Relaxed structures: P21/c ZnAs2(100) on C2/m As2Te3(001)

2 cells of ZnAs2(100) on 4 of As2Te3(001), with [001] along [010]; the film is strained by +0.8% and −4.2% in the plane and +1.7% along its normal. The learned potential PET-MAD placed the film on the substrate, for up to three pairs of terminations. DFT then relaxed up to 6 Å on each side of the interface, with the rest of the substrate held and the rest of the film rigid, and the same atoms of each slab alone.

The interface (144 As, 72 Te and 48 Zn atoms), relaxed in r2SCAN+rVV10:
264
Lattice="-8.0433 0 0 0 -14.6534 0 0 0 69.12" pbc="T T F"
As -6.018 -7.676 6.539
As -1.996 -7.676 6.539
As -8.029 -0.349 6.539
As -4.007 -0.349 6.539
Te -8.04 -12.551 7.386
Te -4.019 -12.551 7.386
Te -6.029 -5.224 7.386
Te -2.008 -5.224 7.386
Te -8.029 -8.746 7.976
Te -4.008 -8.746 7.976
Te -6.018 -1.419 7.976
Te -1.997 -1.419 7.976
As -6.036 -13.354 9.355
As -2.014 -13.354 9.355
As -4.025 -6.027 9.355
As -0.003 -6.027 9.355
Te -6.032 -10.848 10.452
Te -2.01 -10.848 10.452
Te -4.021 -3.521 10.452
Te 0.001 -3.521 10.452
Te -4.023 -14.357 11.108
Te -0.002 -14.357 11.108
Te -6.034 -7.03 11.108
Te -2.012 -7.03 11.108
As -4.022 -11.829 12.204
As 0 -11.829 12.204
As -6.032 -4.503 12.204
As -2.011 -4.503 12.204
Te -4.022 -9.211 13.664
Te 0 -9.211 13.664
Te -6.032 -1.884 13.664
Te -2.011 -1.884 13.664
Te -6.032 -12.734 14.135
Te -2.011 -12.734 14.135
Te -4.022 -5.407 14.135
Te 0 -5.407 14.135
As -6.032 -10.3 15.162
As -2.011 -10.3 15.162
As -4.022 -2.974 15.162
As 0 -2.974 15.162
As -4.022 -14.109 16.416
As 0 -14.109 16.416
As -6.032 -6.782 16.416
As -2.011 -6.782 16.416
Te -4.022 -11.675 17.442
Te 0 -11.675 17.442
Te -6.032 -4.349 17.442
Te -2.011 -4.349 17.442
Te -4.022 -7.872 17.914
Te 0 -7.872 17.914
Te -6.032 -0.545 17.914
Te -2.011 -0.545 17.914
As -6.032 -12.58 19.373
As -2.011 -12.58 19.373
As -4.022 -5.253 19.373
As 0 -5.253 19.373
Te -6.032 -10.048 20.459
Te -2.011 -10.048 20.459
Te -4.022 -2.721 20.459
Te 0 -2.721 20.459
Te -4.022 -13.552 21.108
Te 0 -13.552 21.108
Te -6.032 -6.225 21.108
Te -2.011 -6.225 21.108
As -4.022 -11.02 22.194
As 0 -11.02 22.194
As -6.032 -3.693 22.194
As -2.011 -3.693 22.194
Te -4.022 -8.401 23.654
Te 0 -8.401 23.654
Te -6.032 -1.075 23.654
Te -2.011 -1.075 23.654
Te -6.032 -11.924 24.125
Te -2.011 -11.924 24.125
Te -4.022 -4.597 24.125
Te 0 -4.597 24.125
As -6.032 -9.491 25.151
As -2.011 -9.491 25.151
As -4.022 -2.164 25.151
As 0 -2.164 25.151
As -4.022 -13.299 26.405
As 0 -13.299 26.405
As -6.032 -5.972 26.405
As -2.011 -5.972 26.405
Te -4.022 -10.866 27.432
Te 0 -10.866 27.432
Te -6.032 -3.539 27.432
Te -2.011 -3.539 27.432
Te -6.032 -14.389 27.903
Te -2.011 -14.389 27.903
Te -4.022 -7.062 27.903
Te 0 -7.062 27.903
As -6.032 -11.77 29.363
As -2.011 -11.77 29.363
As -4.022 -4.443 29.363
As 0 -4.443 29.363
Te -1.937 -9.253 30.413
Te -4.102 -1.923 30.401
Te -5.935 -9.249 30.547
Te -0.097 -1.92 30.535
Te -4.031 -12.83 31.019
Te -2.004 -5.493 31.025
Te -0.004 -12.695 31.151
Te -6.03 -5.356 31.154
As -7.942 -10.229 32.11
As -6.134 -2.886 32.106
As -3.91 -10.291 32.3
As -2.129 -2.941 32.306
Te -3.843 -7.747 33.667
Te -2.21 -0.391 33.661
Te -5.89 -11.385 33.91
Te -0.148 -4.051 33.9
Te -2.014 -11.249 34.345
Te -4.02 -3.913 34.324
Te -7.688 -7.604 34.6
Te -6.398 -0.296 34.653
As -2.107 -8.791 35.329
As -3.905 -1.448 35.342
As -5.886 -9.334 35.496
As -0.148 -2.041 35.535
As -3.098 -13.816 37.006
Zn -6.968 -13.628 36.992
Zn -2.989 -11.372 36.976
As -3.046 -6.512 37.002
Zn -7.177 -6.33 36.982
Zn -3.112 -4.067 36.96
As -7.082 -11.077 37.072
As -7.083 -3.771 37.104
As -1.021 -14.256 38.239
As -5.01 -10.592 38.321
As -5.098 -6.896 38.285
As -5.031 -3.212 38.341
As -5.032 -14.184 38.442
As -1.071 -10.578 38.379
As -1.086 -6.899 38.398
As -1.114 -3.304 38.361
As -0.992 -12.468 39.867
Zn -5.085 -8.723 39.884
As -5.113 -5.064 39.87
Zn -1.044 -1.399 39.879
As -5.006 -12.338 39.96
Zn -1.044 -8.741 39.956
As -1.097 -5.092 39.958
Zn -5.081 -1.404 39.96
Zn -7.047 -12.402 41.22
Zn -2.978 -12.398 41.236
As -3.075 -8.773 41.227
Zn -7.1 -5.072 41.222
Zn -3.123 -5.078 41.237
As -7.097 -1.375 41.249
As -3.046 -1.447 41.23
As -7.072 -8.699 41.251
As -3.041 -14.27 42.783
As -7.125 -14.217 42.836
As -7.023 -10.551 42.785
As -3.065 -10.563 42.823
As -7.125 -6.89 42.836
As -3.041 -6.943 42.783
As -7.023 -3.224 42.785
As -3.065 -3.236 42.823
As -1.021 -10.069 44.086
As -5.062 -7.414 44.088
As -1.021 -2.742 44.086
As -5.062 -0.088 44.088
Zn -5.058 -9.864 44.15
Zn -1.072 -7.619 44.152
Zn -5.058 -2.537 44.15
Zn -1.072 -0.292 44.152
Zn -5.037 -13.528 46.189
Zn -1.054 -11.28 46.19
Zn -5.037 -6.201 46.189
Zn -1.054 -3.953 46.19
As -1.044 -13.73 46.252
As -5.086 -11.075 46.255
As -1.044 -6.403 46.252
As -5.086 -3.748 46.255
As -7.025 -14.246 47.508
As -3.042 -10.581 47.518
As -7.025 -6.919 47.508
As -3.042 -3.254 47.518
As -3.068 -14.198 47.556
As -7.128 -10.589 47.551
As -3.068 -6.872 47.556
As -7.128 -3.262 47.551
As -7.068 -12.439 49.097
As -3.045 -12.37 49.114
Zn -7.078 -8.728 49.108
Zn -3.061 -8.745 49.098
As -7.068 -5.113 49.097
As -3.045 -5.043 49.114
Zn -7.078 -1.402 49.108
Zn -3.061 -1.419 49.098
Zn -5.058 -12.409 50.426
Zn -1.031 -12.398 50.438
As -1.048 -8.772 50.423
As -5.069 -8.694 50.439
Zn -5.058 -5.082 50.426
Zn -1.031 -5.071 50.438
As -5.069 -1.367 50.439
As -1.048 -1.446 50.423
As -1.027 -14.27 51.979
As -5.111 -14.217 52.031
As -5.009 -10.551 51.98
As -1.051 -10.563 52.018
As -5.111 -6.89 52.031
As -1.027 -6.943 51.979
As -5.009 -3.224 51.98
As -1.051 -3.236 52.018
As -7.05 -10.069 53.281
Zn -3.044 -9.864 53.345
Zn -7.102 -7.619 53.347
As -3.048 -7.414 53.284
As -7.05 -2.742 53.281
Zn -3.044 -2.537 53.345
Zn -7.102 -0.292 53.347
As -3.048 -0.088 53.284
As -7.073 -13.73 55.447
Zn -3.023 -13.528 55.384
Zn -7.083 -11.28 55.385
As -7.073 -6.403 55.447
Zn -3.023 -6.201 55.384
Zn -7.083 -3.953 55.385
As -3.072 -11.075 55.45
As -3.072 -3.748 55.45
As -5.011 -14.246 56.703
As -5.114 -10.589 56.746
As -1.028 -10.581 56.713
As -5.011 -6.919 56.703
As -5.114 -3.262 56.746
As -1.028 -3.254 56.713
As -1.054 -14.198 56.751
As -1.054 -6.872 56.751
As -5.053 -12.444 58.298
As -1.03 -12.366 58.319
Zn -1.049 -8.756 58.273
Zn -5.069 -8.72 58.287
As -5.053 -5.117 58.298
As -1.03 -5.04 58.319
Zn -5.069 -1.393 58.287
Zn -1.049 -1.429 58.273
Zn -7.054 -12.401 59.623
Zn -3.047 -12.413 59.626
As -7.081 -8.782 59.601
As -3.057 -8.69 59.604
Zn -7.054 -5.075 59.623
Zn -3.047 -5.086 59.626
As -7.081 -1.455 59.601
As -3.057 -1.364 59.604
As -7.104 -14.251 61.169
As -3 -14.215 61.225
As -7.019 -10.593 61.213
As -3.087 -10.555 61.162
As -7.104 -6.924 61.169
As -3 -6.888 61.225
As -7.019 -3.267 61.213
As -3.087 -3.228 61.162
Zn -1.036 -9.593 62.097
Zn -5.057 -7.9 62.101
Zn -1.036 -2.267 62.097
Zn -5.057 -0.573 62.101
As -1.011 -14.563 62.636
As -5.037 -10.259 62.634
As -1.011 -7.237 62.636
As -5.037 -2.932 62.634

The strained slab of P21/c ZnAs2(100) alone (96 As and 48 Zn atoms), relaxed in r2SCAN+rVV10:
144
Lattice="-8.0433 0 0 0 -14.6534 0 0 0 40.32" pbc="T T F"
As -3.082 -13.898 7.269
As -7.108 -10.919 7.272
As -3.082 -6.571 7.269
As -7.108 -3.592 7.272
Zn -7.088 -13.292 7.803
Zn -3.07 -11.524 7.807
Zn -7.088 -5.966 7.803
Zn -3.07 -4.197 7.807
As -1.113 -14.271 8.694
As -5.019 -14.222 8.745
As -1 -10.598 8.75
As -5.142 -10.548 8.698
As -5.019 -6.896 8.745
As -1.113 -6.944 8.694
As -1 -3.271 8.75
As -5.142 -3.222 8.698
As -1.048 -12.461 10.304
As -5.063 -12.363 10.303
Zn -5.09 -8.741 10.317
Zn -1.055 -8.748 10.317
As -1.048 -5.134 10.304
As -5.063 -5.037 10.303
Zn -5.09 -1.415 10.317
Zn -1.055 -1.421 10.317
Zn -7.074 -12.424 11.619
Zn -3.053 -12.401 11.635
As -3.071 -8.787 11.624
As -7.093 -8.702 11.645
Zn -7.074 -5.097 11.619
Zn -3.053 -5.074 11.635
As -3.071 -1.461 11.624
As -7.093 -1.375 11.645
As -3.052 -14.279 13.177
As -7.137 -14.227 13.23
As -7.035 -10.56 13.179
As -3.077 -10.573 13.216
As -3.052 -6.953 13.177
As -7.137 -6.9 13.23
As -7.035 -3.234 13.179
As -3.077 -3.246 13.216
As -1.032 -10.079 14.48
Zn -5.069 -9.874 14.544
Zn -1.084 -7.628 14.546
As -5.073 -7.424 14.482
As -1.032 -2.752 14.48
Zn -5.069 -2.547 14.544
Zn -1.084 -0.302 14.546
As -5.073 -0.098 14.482
As -1.055 -13.74 16.646
Zn -5.048 -13.537 16.583
Zn -1.065 -11.29 16.583
As -5.097 -11.085 16.649
As -1.055 -6.413 16.646
Zn -5.048 -6.211 16.583
Zn -1.065 -3.963 16.583
As -5.097 -3.758 16.649
As -7.036 -14.256 17.901
As -3.079 -14.208 17.95
As -7.14 -10.599 17.945
As -3.054 -10.591 17.912
As -7.036 -6.929 17.901
As -3.079 -6.881 17.95
As -7.14 -3.272 17.945
As -3.054 -3.264 17.912
As -7.079 -12.449 19.49
As -3.057 -12.38 19.508
Zn -3.072 -8.755 19.491
Zn -7.09 -8.738 19.502
As -7.079 -5.122 19.49
As -3.057 -5.053 19.508
Zn -7.09 -1.412 19.502
Zn -3.072 -1.429 19.491
Zn -5.07 -12.419 20.82
Zn -1.042 -12.408 20.831
As -1.059 -8.782 20.816
As -5.08 -8.704 20.833
Zn -5.07 -5.092 20.82
Zn -1.042 -5.081 20.831
As -1.059 -1.455 20.816
As -5.08 -1.377 20.833
As -1.038 -14.279 22.372
As -5.123 -14.227 22.425
As -5.021 -10.56 22.374
As -1.063 -10.573 22.412
As -1.038 -6.953 22.372
As -5.123 -6.9 22.425
As -5.021 -3.234 22.374
As -1.063 -3.246 22.412
As -7.061 -10.079 23.675
Zn -3.055 -9.874 23.739
Zn -7.113 -7.628 23.741
As -3.059 -7.424 23.677
As -7.061 -2.752 23.675
Zn -3.055 -2.547 23.739
Zn -7.113 -0.302 23.741
As -3.059 -0.098 23.677
As -7.084 -13.74 25.841
Zn -3.034 -13.537 25.778
Zn -7.095 -11.29 25.778
As -3.083 -11.085 25.844
As -7.084 -6.413 25.841
Zn -3.034 -6.211 25.778
Zn -7.095 -3.963 25.778
As -3.083 -3.758 25.844
As -5.022 -14.256 27.096
As -1.065 -14.208 27.145
As -5.126 -10.599 27.14
As -1.04 -10.591 27.107
As -5.022 -6.929 27.096
As -1.065 -6.881 27.145
As -5.126 -3.272 27.14
As -1.04 -3.264 27.107
As -5.064 -12.453 28.691
As -1.042 -12.376 28.712
Zn -1.061 -8.765 28.667
Zn -5.081 -8.73 28.681
As -5.064 -5.127 28.691
As -1.042 -5.049 28.712
Zn -5.081 -1.403 28.681
Zn -1.061 -1.439 28.667
Zn -7.066 -12.411 30.017
Zn -3.059 -12.423 30.019
As -7.093 -8.792 29.995
As -3.068 -8.7 29.997
Zn -7.066 -5.084 30.017
Zn -3.059 -5.096 30.019
As -7.093 -1.465 29.995
As -3.068 -1.374 29.997
As -7.116 -14.261 31.563
As -3.012 -14.225 31.619
As -7.031 -10.603 31.607
As -3.099 -10.565 31.556
As -7.116 -6.934 31.563
As -3.012 -6.898 31.619
As -7.031 -3.277 31.607
As -3.099 -3.238 31.556
Zn -1.047 -9.603 32.49
Zn -5.068 -7.91 32.494
Zn -1.047 -2.277 32.49
Zn -5.068 -0.583 32.494
As -1.023 -14.573 33.029
As -5.048 -10.269 33.027
As -1.023 -7.247 33.029
As -5.048 -2.942 33.027
